Relaxed structures from a DFT study of a neutral P atom on Si's site in clean Si(001)-2×1, with its top layer of Ge

They can include metastable forms and reference structures, such as a clean host or a free molecule. Learned potentials proposed many of the starting structures, and made any amorphous part.

A slab (Ge16H32PSi207, net moment 1 μB), relaxed in r2SCAN+rVV10 with the first 64 atoms held:
256
Lattice="15.3748 0 0 0 15.3748 0 0 0 32.5" pbc="T T F"
H 1.133 1.922 6
H 2.711 1.922 6
H 4.977 1.922 6
H 6.554 1.922 6
H 8.82 1.922 6
H 10.398 1.922 6
H 12.664 1.922 6
H 14.242 1.922 6
H 1.133 5.766 6
H 2.711 5.766 6
H 4.977 5.766 6
H 6.554 5.766 6
H 8.82 5.766 6
H 10.398 5.766 6
H 12.664 5.766 6
H 14.242 5.766 6
H 1.133 9.609 6
H 2.711 9.609 6
H 4.977 9.609 6
H 6.554 9.609 6
H 8.82 9.609 6
H 10.398 9.609 6
H 12.664 9.609 6
H 14.242 9.609 6
H 1.133 13.453 6
H 2.711 13.453 6
H 4.977 13.453 6
H 6.554 13.453 6
H 8.82 13.453 6
H 10.398 13.453 6
H 12.664 13.453 6
H 14.242 13.453 6
Si 0 1.922 6.968
Si 3.844 1.922 6.968
Si 7.687 1.922 6.968
Si 11.531 1.922 6.968
Si 0 5.766 6.968
Si 3.844 5.766 6.968
Si 7.687 5.766 6.968
Si 11.531 5.766 6.968
Si 0 9.609 6.968
Si 3.844 9.609 6.968
Si 7.687 9.609 6.968
Si 11.531 9.609 6.968
Si 0 13.453 6.968
Si 3.844 13.453 6.968
Si 7.687 13.453 6.968
Si 11.531 13.453 6.968
Si 0 0 8.327
Si 3.844 0 8.327
Si 7.687 0 8.327
Si 11.531 0 8.327
Si 0 3.844 8.327
Si 3.844 3.844 8.327
Si 7.687 3.844 8.327
Si 11.531 3.844 8.327
Si 0 7.687 8.327
Si 3.844 7.687 8.327
Si 7.687 7.687 8.327
Si 11.531 7.687 8.327
Si 0 11.531 8.327
Si 3.844 11.531 8.327
Si 7.687 11.531 8.327
Si 11.531 11.531 8.327
Si 1.922 0 9.685
Si 5.765 0 9.687
Si 9.609 0 9.682
Si 13.453 0 9.687
Si 1.922 3.844 9.682
Si 5.766 3.844 9.687
Si 9.609 3.843 9.681
Si 13.453 3.844 9.687
Si 1.922 7.687 9.682
Si 5.765 7.687 9.686
Si 9.609 7.687 9.681
Si 13.453 7.687 9.686
Si 1.922 11.531 9.682
Si 5.766 11.531 9.687
Si 9.609 11.531 9.681
Si 13.453 11.531 9.687
Si 1.922 1.924 11.041
Si 5.765 1.922 11.047
Si 9.609 1.922 11.037
Si 13.453 1.922 11.047
Si 1.922 5.766 11.039
Si 5.765 5.766 11.047
Si 9.609 5.766 11.036
Si 13.453 5.766 11.047
Si 1.922 9.609 11.038
Si 5.765 9.609 11.047
Si 9.609 9.609 11.036
Si 13.453 9.609 11.047
Si 1.922 13.451 11.041
Si 5.765 13.453 11.047
Si 9.609 13.453 11.037
Si 13.453 13.453 11.047
Si 0.004 1.923 12.404
Si 3.84 1.924 12.404
Si 7.693 1.921 12.4
Si 11.526 1.921 12.4
Si 0.005 5.765 12.402
Si 3.839 5.766 12.402
Si 7.693 5.765 12.399
Si 11.525 5.765 12.399
Si 0.005 9.609 12.402
Si 3.839 9.609 12.402
Si 7.693 9.61 12.399
Si 11.525 9.61 12.399
Si 0.004 13.451 12.404
Si 3.84 13.451 12.404
Si 7.693 13.453 12.4
Si 11.526 13.454 12.4
Si 0.011 0 13.76
Si 3.837 0 13.76
Si 7.699 0 13.759
Si 11.525 0 13.759
Si 0.004 3.846 13.764
Si 3.835 3.848 13.765
Si 7.693 3.843 13.759
Si 11.52 3.844 13.758
Si 0.012 7.687 13.76
Si 3.838 7.688 13.76
Si 7.699 7.687 13.757
Si 11.526 7.688 13.757
Si 0.003 11.528 13.764
Si 3.835 11.528 13.765
Si 7.692 11.531 13.759
Si 11.52 11.531 13.758
Si 1.924 0 15.137
Si 5.769 0 15.097
Si 9.613 0 15.136
Si 13.456 0 15.1
Si 1.919 3.843 15.138
Si 5.767 3.848 15.108
Si 9.606 3.837 15.133
Si 13.444 3.846 15.105
Si 1.925 7.687 15.138
Si 5.772 7.687 15.099
Si 9.614 7.687 15.133
Si 13.455 7.687 15.1
Si 1.919 11.532 15.138
Si 5.767 11.527 15.108
Si 9.606 11.537 15.133
Si 13.444 11.529 15.105
Si 5.763 1.921 16.45
Si 1.921 1.922 16.504
Si 9.608 1.92 16.505
Si 13.451 1.922 16.452
Si 1.923 5.765 16.503
Si 5.771 5.775 16.461
Si 9.611 5.762 16.494
Si 13.451 5.772 16.458
Si 1.923 9.61 16.503
Si 5.771 9.6 16.46
Si 9.611 9.612 16.495
Si 13.451 9.603 16.458
Si 1.921 13.453 16.504
Si 5.763 13.454 16.45
Si 9.608 13.455 16.505
Si 13.451 13.453 16.452
Si 3.87 1.921 17.835
Si 7.656 1.916 17.834
Si 11.558 1.918 17.837
Si 15.345 1.92 17.836
Si 3.872 5.762 17.837
Si 7.677 5.758 17.844
Si 11.547 5.752 17.841
Si 15.349 5.763 17.836
Si 3.872 9.612 17.837
Si 7.677 9.617 17.844
Si 11.547 9.623 17.841
Si 15.349 9.612 17.836
Si 3.87 13.454 17.835
Si 7.657 13.459 17.833
Si 11.557 13.456 17.836
Si 15.345 13.454 17.835
Si 3.865 0 19.195
Si 7.619 0 19.199
Si 11.549 0 19.198
Si 15.307 0 19.195
Si 3.907 3.841 19.196
Si 7.657 3.834 19.195
Si 11.592 3.835 19.204
Si 15.348 3.842 19.194
Si 3.881 7.688 19.186
Si 7.654 7.687 19.206
Si 11.551 7.687 19.188
Si 15.311 7.687 19.185
Si 3.906 11.534 19.195
Si 7.657 11.54 19.194
Si 11.592 11.54 19.204
Si 15.348 11.533 19.194
Si 1.895 0.001 20.462
Si 9.579 0 20.466
Si 1.943 3.843 20.462
Si 9.623 3.847 20.462
Si 1.905 7.688 20.463
P 9.611 7.687 20.452
Si 1.943 11.533 20.462
Si 9.623 11.527 20.461
Si 5.734 0 20.643
Si 13.424 0 20.639
Si 5.787 3.839 20.642
Si 13.48 3.84 20.645
Si 13.428 7.687 20.645
Si 5.787 11.535 20.642
Si 13.479 11.536 20.645
Si 5.753 7.687 20.653
Si 1.919 1.922 21.803
Si 9.597 1.924 21.813
Si 1.924 5.766 21.8
Si 9.602 5.782 21.789
Si 1.924 9.611 21.8
Si 9.602 9.592 21.789
Si 9.598 13.45 21.812
Si 1.919 13.455 21.802
Si 5.763 1.92 22.036
Si 13.452 1.917 22.035
Si 5.763 5.761 22.029
Si 13.465 5.768 22.027
Si 5.763 9.613 22.029
Si 13.466 9.607 22.027
Si 5.763 13.455 22.036
Si 13.451 13.459 22.035
Si 0.075 1.789 23.3
Si 7.757 1.786 23.304
Si 11.448 2.035 23.288
Si 3.763 2.051 23.298
Si 3.767 5.636 23.299
Si 11.454 5.684 23.263
Si 0.084 5.895 23.3
Si 7.767 5.915 23.27
Si 0.084 9.477 23.3
Si 7.767 9.459 23.269
Si 3.767 9.739 23.298
Si 11.454 9.692 23.262
Si 3.764 13.323 23.298
Si 11.447 13.34 23.288
Si 0.075 13.583 23.3
Si 7.757 13.587 23.304
Ge 2.908 0 24.11
Ge 10.589 0.001 24.122
Ge 0.931 3.839 24.111
Ge 8.608 3.849 24.064
Ge 2.914 7.687 24.111
Ge 10.578 7.688 24.134
Ge 0.932 11.532 24.111
Ge 8.609 11.524 24.063
Ge 10.966 3.872 24.82
Ge 10.966 11.504 24.82
Ge 8.218 -0.001 24.913
Ge 3.312 3.843 24.908
Ge 0.536 7.686 24.912
Ge 8.197 7.687 24.913
Ge 3.312 11.532 24.908
Ge 0.531 15.373 24.91

A slab (Ge16H32PSi207, net moment 1 μB), relaxed in r2SCAN+rVV10 with the first 64 atoms held:
256
Lattice="15.3748 0 0 0 15.3748 0 0 0 32.5" pbc="T T F"
H 1.133 1.922 6
H 2.711 1.922 6
H 4.977 1.922 6
H 6.554 1.922 6
H 8.82 1.922 6
H 10.398 1.922 6
H 12.664 1.922 6
H 14.242 1.922 6
H 1.133 5.766 6
H 2.711 5.766 6
H 4.977 5.766 6
H 6.554 5.766 6
H 8.82 5.766 6
H 10.398 5.766 6
H 12.664 5.766 6
H 14.242 5.766 6
H 1.133 9.609 6
H 2.711 9.609 6
H 4.977 9.609 6
H 6.554 9.609 6
H 8.82 9.609 6
H 10.398 9.609 6
H 12.664 9.609 6
H 14.242 9.609 6
H 1.133 13.453 6
H 2.711 13.453 6
H 4.977 13.453 6
H 6.554 13.453 6
H 8.82 13.453 6
H 10.398 13.453 6
H 12.664 13.453 6
H 14.242 13.453 6
Si 0 1.922 6.968
Si 3.844 1.922 6.968
Si 7.687 1.922 6.968
Si 11.531 1.922 6.968
Si 0 5.766 6.968
Si 3.844 5.766 6.968
Si 7.687 5.766 6.968
Si 11.531 5.766 6.968
Si 0 9.609 6.968
Si 3.844 9.609 6.968
Si 7.687 9.609 6.968
Si 11.531 9.609 6.968
Si 0 13.453 6.968
Si 3.844 13.453 6.968
Si 7.687 13.453 6.968
Si 11.531 13.453 6.968
Si 0 0 8.327
Si 3.844 0 8.327
Si 7.687 0 8.327
Si 11.531 0 8.327
Si 0 3.844 8.327
Si 3.844 3.844 8.327
Si 7.687 3.844 8.327
Si 11.531 3.844 8.327
Si 0 7.687 8.327
Si 3.844 7.687 8.327
Si 7.687 7.687 8.327
Si 11.531 7.687 8.327
Si 0 11.531 8.327
Si 3.844 11.531 8.327
Si 7.687 11.531 8.327
Si 11.531 11.531 8.327
Si 1.923 0.002 9.683
Si 5.765 0 9.686
Si 9.609 0 9.681
Si 13.452 0.002 9.689
Si 1.923 3.844 9.682
Si 5.766 3.843 9.686
Si 9.609 3.843 9.68
Si 13.453 3.844 9.687
Si 1.922 7.687 9.682
Si 5.765 7.688 9.686
Si 9.609 7.688 9.68
Si 13.452 7.687 9.687
Si 1.923 11.529 9.683
Si 5.765 11.531 9.686
Si 9.61 11.532 9.681
Si 13.452 11.529 9.689
Si 1.925 1.926 11.042
Si 5.764 1.922 11.046
Si 9.61 1.922 11.036
Si 1.921 5.766 11.037
Si 5.764 5.766 11.044
Si 9.611 5.766 11.034
Si 13.453 5.766 11.047
Si 1.924 9.606 11.042
Si 5.764 9.609 11.046
Si 9.61 9.609 11.036
Si 1.921 13.453 11.036
Si 5.765 13.453 11.046
Si 9.61 13.453 11.036
Si 13.453 13.453 11.047
Si 13.45 1.925 11.052
Si 13.45 9.606 11.052
Si 0.006 1.922 12.402
Si 3.843 1.926 12.408
Si 7.693 1.916 12.396
Si 11.52 1.925 12.408
Si 0.006 5.765 12.401
Si 3.839 5.766 12.4
Si 7.694 5.765 12.395
Si 11.524 5.766 12.4
Si 0.006 9.609 12.402
Si 3.843 9.606 12.408
Si 7.694 9.615 12.396
Si 11.52 9.606 12.408
Si 0.006 13.453 12.4
Si 3.837 13.453 12.399
Si 7.694 13.453 12.398
Si 11.526 13.453 12.399
Si 7.694 3.842 13.749
Si 7.7 7.689 13.749
Si 0.012 -0.001 13.759
Si 3.835 0 13.759
Si 11.526 -0.001 13.759
Si 0.006 3.844 13.759
Si 3.834 3.854 13.769
Si 11.517 3.853 13.768
Si 0.012 7.686 13.759
Si 3.84 7.678 13.77
Si 11.523 7.678 13.769
Si 0.007 11.531 13.759
Si 3.83 11.532 13.76
Si 7.694 11.533 13.758
Si 11.521 11.532 13.759
Si 7.7 15.373 13.758
Si 1.924 -0.001 15.138
Si 13.457 -0.001 15.099
Si 1.917 3.842 15.14
Si 5.779 3.836 15.106
Si 9.59 3.833 15.143
Si 13.45 3.842 15.101
Si 1.924 7.69 15.14
Si 5.786 7.696 15.105
Si 9.597 7.697 15.144
Si 13.457 7.689 15.102
Si 1.917 11.532 15.138
Si 5.762 11.536 15.095
Si 9.607 11.536 15.134
Si 13.451 11.532 15.098
Si 5.768 15.37 15.094
Si 9.614 15.369 15.134
Si 5.758 1.913 16.448
Si 13.455 1.92 16.45
Si 13.445 5.765 16.445
Si 13.456 9.612 16.45
Si 13.454 13.453 16.45
Si 1.918 1.92 16.505
Si 9.617 1.913 16.506
Si 1.925 5.765 16.499
Si 5.774 5.767 16.459
Si 9.601 5.765 16.509
Si 1.919 9.612 16.506
Si 5.76 9.618 16.45
Si 9.617 9.618 16.506
Si 1.92 13.453 16.505
Si 5.763 13.453 16.45
Si 9.611 13.453 16.507
Si 3.868 1.919 17.836
Si 7.658 1.925 17.817
Si 11.565 1.919 17.839
Si 15.345 1.919 17.839
P 7.659 5.766 17.83
Si 15.344 5.766 17.84
Si 3.869 9.615 17.837
Si 7.66 9.603 17.82
Si 11.566 9.615 17.839
Si 15.346 9.61 17.84
Si 3.87 13.453 17.835
Si 7.657 13.454 17.831
Si 11.562 13.451 17.836
Si 15.345 13.453 17.836
Si 3.875 5.765 17.853
Si 11.555 5.764 17.855
Si 7.626 0.006 19.2
Si 3.897 3.838 19.197
Si 11.6 3.837 19.202
Si 15.346 3.843 19.192
Si 7.664 3.854 19.182
Si 3.863 7.694 19.193
Si 7.636 7.677 19.192
Si 11.569 7.694 19.194
Si 15.313 7.687 19.197
Si 3.904 11.535 19.198
Si 7.662 11.527 19.196
Si 11.595 11.534 19.202
Si 15.348 11.533 19.194
Si 3.868 15.373 19.194
Si 11.56 15.371 19.195
Si 15.312 15.372 19.199
Si 1.901 0 20.465
Si 1.934 3.846 20.467
Si 9.631 3.864 20.457
Si 1.899 7.687 20.469
Si 9.604 7.667 20.461
Si 1.94 11.533 20.464
Si 9.628 11.533 20.463
Si 9.591 15.373 20.461
Si 5.739 0 20.638
Si 13.483 3.844 20.65
Si 5.783 3.864 20.632
Si 5.734 7.668 20.634
Si 13.435 7.686 20.648
Si 5.79 11.532 20.638
Si 13.48 11.532 20.647
Si 13.429 15.373 20.646
Si 1.917 1.922 21.8
Si 9.591 1.927 21.783
Si 1.921 5.766 21.804
Si 9.608 5.765 21.816
Si 1.92 9.611 21.8
Si 9.594 9.605 21.786
Si 1.923 13.454 21.802
Si 9.608 13.454 21.804
Si 5.774 1.927 22.018
Si 13.45 1.92 22.034
Si 5.765 5.765 22.043
Si 13.454 5.765 22.04
Si 5.776 9.605 22.017
Si 13.455 9.609 22.034
Si 5.769 13.453 22.03
Si 13.456 13.453 22.039
Si 0.077 1.794 23.297
Si 7.765 1.802 23.287
Si 3.768 2.058 23.279
Si 11.435 2.052 23.273
Si 3.761 5.633 23.298
Si 11.454 5.634 23.303
Si 0.081 5.893 23.301
Si 7.765 5.893 23.302
Si 0.081 9.481 23.297
Si 7.767 9.48 23.288
Si 3.771 9.728 23.278
Si 11.442 9.725 23.276
Si 3.771 13.322 23.29
Si 11.452 13.323 23.296
Si 0.085 13.581 23.299
Si 7.765 13.583 23.294
Ge 2.927 0.002 24.095
Ge 10.589 -0.001 24.094
Ge 0.934 3.841 24.11
Ge 8.618 3.844 24.114
Ge 2.915 7.686 24.105
Ge 10.592 7.683 24.104
Ge 0.94 11.529 24.108
Ge 8.615 11.532 24.1
Ge 0.553 0.002 24.9
Ge 8.22 0.006 24.89
Ge 3.313 3.838 24.901
Ge 10.993 3.833 24.899
Ge 0.542 7.688 24.904
Ge 8.22 7.692 24.9
Ge 3.323 11.524 24.891
Ge 10.987 11.518 24.882

A slab (Ge16H32PSi207, net moment 1 μB), relaxed in r2SCAN+rVV10 with the first 64 atoms held:
256
Lattice="15.3748 0 0 0 15.3748 0 0 0 32.5" pbc="T T F"
H 1.133 1.922 6
H 2.711 1.922 6
H 4.977 1.922 6
H 6.554 1.922 6
H 8.82 1.922 6
H 10.398 1.922 6
H 12.664 1.922 6
H 14.242 1.922 6
H 1.133 5.766 6
H 2.711 5.766 6
H 4.977 5.766 6
H 6.554 5.766 6
H 8.82 5.766 6
H 10.398 5.766 6
H 12.664 5.766 6
H 14.242 5.766 6
H 1.133 9.609 6
H 2.711 9.609 6
H 4.977 9.609 6
H 6.554 9.609 6
H 8.82 9.609 6
H 10.398 9.609 6
H 12.664 9.609 6
H 14.242 9.609 6
H 1.133 13.453 6
H 2.711 13.453 6
H 4.977 13.453 6
H 6.554 13.453 6
H 8.82 13.453 6
H 10.398 13.453 6
H 12.664 13.453 6
H 14.242 13.453 6
Si 0 1.922 6.968
Si 3.844 1.922 6.968
Si 7.687 1.922 6.968
Si 11.531 1.922 6.968
Si 0 5.766 6.968
Si 3.844 5.766 6.968
Si 7.687 5.766 6.968
Si 11.531 5.766 6.968
Si 0 9.609 6.968
Si 3.844 9.609 6.968
Si 7.687 9.609 6.968
Si 11.531 9.609 6.968
Si 0 13.453 6.968
Si 3.844 13.453 6.968
Si 7.687 13.453 6.968
Si 11.531 13.453 6.968
Si 0 0 8.327
Si 3.844 0 8.327
Si 7.687 0 8.327
Si 11.531 0 8.327
Si 0 3.844 8.327
Si 3.844 3.844 8.327
Si 7.687 3.844 8.327
Si 11.531 3.844 8.327
Si 0 7.687 8.327
Si 3.844 7.687 8.327
Si 7.687 7.687 8.327
Si 11.531 7.687 8.327
Si 0 11.531 8.327
Si 3.844 11.531 8.327
Si 7.687 11.531 8.327
Si 11.531 11.531 8.327
Si 1.922 0 9.68
Si 5.766 0 9.685
Si 9.608 0 9.68
Si 13.453 0 9.686
Si 1.922 3.841 9.681
Si 5.772 3.844 9.692
Si 9.603 3.844 9.687
Si 13.453 3.841 9.686
Si 1.922 7.687 9.681
Si 5.766 7.687 9.682
Si 9.609 7.687 9.676
Si 13.453 7.687 9.686
Si 1.922 11.534 9.681
Si 5.772 11.531 9.692
Si 9.603 11.531 9.687
Si 13.453 11.534 9.686
Si 1.921 1.921 11.037
Si 5.763 1.921 11.049
Si 9.612 1.921 11.038
Si 13.454 1.921 11.047
Si 1.917 5.765 11.033
Si 9.619 5.779 11.043
Si 13.458 5.764 11.043
Si 1.917 9.61 11.033
Si 9.619 9.596 11.043
Si 13.458 9.61 11.043
Si 1.921 13.454 11.037
Si 5.763 13.454 11.049
Si 9.612 13.454 11.038
Si 13.454 13.454 11.047
Si 5.755 5.779 11.053
Si 5.755 9.596 11.053
Si 0.006 1.92 12.401
Si 3.836 1.919 12.4
Si 7.694 1.928 12.395
Si 11.527 1.919 12.4
Si 0.006 5.763 12.402
Si 3.829 5.758 12.401
Si 7.693 5.771 12.407
Si 11.534 5.758 12.401
Si 0.006 9.612 12.401
Si 3.829 9.617 12.401
Si 7.693 9.604 12.407
Si 11.534 9.617 12.401
Si 7.694 13.447 12.395
Si 0.006 13.454 12.401
Si 3.836 13.456 12.4
Si 11.527 13.456 12.4
Si 3.842 7.688 13.742
Si 11.521 7.688 13.741
Si 0.013 0 13.76
Si 3.836 0 13.762
Si 7.7 0 13.763
Si 11.526 0 13.762
Si 0.007 3.841 13.759
Si 3.827 3.839 13.761
Si 7.694 3.846 13.779
Si 11.524 3.839 13.761
Si 0.013 7.687 13.754
P 7.698 7.687 13.754
Si 0.007 11.533 13.759
Si 3.827 11.536 13.761
Si 7.694 11.528 13.779
Si 11.523 11.536 13.761
Si 1.924 0 15.139
Si 5.768 0 15.098
Si 9.614 0 15.138
Si 13.458 0 15.1
Si 1.916 3.841 15.14
Si 5.756 3.834 15.101
Si 9.613 3.835 15.141
Si 13.453 3.841 15.101
Si 1.931 7.687 15.142
Si 5.778 7.688 15.094
Si 9.605 7.687 15.131
Si 13.452 7.688 15.103
Si 1.916 11.533 15.14
Si 5.756 11.54 15.101
Si 9.613 11.54 15.14
Si 13.453 11.533 15.101
Si 5.784 5.756 16.444
Si 13.454 5.764 16.447
Si 5.784 9.618 16.444
Si 13.454 9.611 16.447
Si 1.922 1.92 16.508
Si 5.767 1.916 16.455
Si 9.609 1.916 16.512
Si 13.454 1.92 16.451
Si 1.922 5.764 16.503
Si 9.592 5.757 16.499
Si 1.922 9.61 16.504
Si 9.591 9.617 16.5
Si 1.922 13.455 16.507
Si 5.766 13.459 16.455
Si 9.609 13.459 16.511
Si 13.454 13.455 16.451
Si 3.873 1.922 17.838
Si 7.659 1.918 17.841
Si 11.562 1.922 17.837
Si 15.346 1.92 17.838
Si 3.877 5.776 17.826
Si 7.659 5.766 17.849
Si 11.557 5.776 17.825
Si 15.346 5.768 17.836
Si 3.877 9.6 17.826
Si 7.659 9.608 17.849
Si 11.557 9.6 17.826
Si 15.346 9.606 17.837
Si 3.872 13.453 17.837
Si 7.659 13.456 17.84
Si 11.561 13.453 17.836
Si 15.346 13.454 17.837
Si 3.872 0 19.195
Si 7.626 -0.001 19.204
Si 11.558 0 19.194
Si 15.314 0 19.199
Si 3.914 3.849 19.189
Si 7.661 3.839 19.199
Si 11.586 3.849 19.189
Si 15.349 3.845 19.19
Si 3.874 7.688 19.194
Si 7.626 7.687 19.207
Si 11.555 7.687 19.193
Si 15.314 7.687 19.198
Si 3.913 11.527 19.189
Si 7.661 11.536 19.199
Si 11.585 11.526 19.189
Si 15.348 11.53 19.19
Si 1.905 0.001 20.463
Si 9.593 0 20.467
Si 9.629 3.845 20.466
Si 1.944 3.85 20.455
Si 1.906 7.688 20.462
Si 9.593 7.687 20.47
Si 1.944 11.526 20.455
Si 9.628 11.53 20.466
Si 5.74 0 20.646
Si 13.428 0 20.641
Si 5.79 3.845 20.645
Si 13.475 3.849 20.634
Si 5.74 7.687 20.648
Si 13.428 7.687 20.641
Si 5.79 11.53 20.645
Si 13.475 11.526 20.634
Si 1.927 1.927 21.793
Si 9.611 1.922 21.802
Si 1.925 5.766 21.798
Si 9.61 5.765 21.804
Si 1.925 9.61 21.798
Si 9.61 9.61 21.805
Si 1.927 13.449 21.792
Si 9.611 13.452 21.801
Si 5.766 1.922 22.035
Si 13.45 1.925 22.025
Si 5.767 5.765 22.037
Si 13.452 5.765 22.031
Si 5.767 9.61 22.037
Si 13.452 9.609 22.031
Si 13.45 13.449 22.025
Si 5.766 13.452 22.035
Si 0.08 1.797 23.28
Si 7.769 1.795 23.293
Si 3.763 2.052 23.292
Si 11.453 2.051 23.292
Si 3.764 5.638 23.295
Si 11.453 5.638 23.295
Si 0.081 5.893 23.287
Si 7.769 5.893 23.297
Si 0.08 9.479 23.288
Si 7.769 9.481 23.296
Si 3.764 9.738 23.294
Si 11.453 9.737 23.294
Si 3.763 13.323 23.292
Si 11.453 13.323 23.292
Si 0.081 13.574 23.279
Si 7.769 13.579 23.293
Ge 2.909 0.001 24.099
Ge 10.602 0 24.102
Ge 0.933 3.843 24.102
Ge 8.622 3.843 24.108
Ge 2.91 7.688 24.105
Ge 10.6 7.688 24.107
Ge 0.934 11.528 24.101
Ge 8.622 11.53 24.109
Ge 8.229 -0.001 24.895
Ge 3.306 3.844 24.899
Ge 10.997 3.844 24.899
Ge 0.535 7.685 24.893
Ge 8.227 7.687 24.901
Ge 3.306 11.532 24.9
Ge 10.997 11.532 24.899
Ge 0.534 15.373 24.879
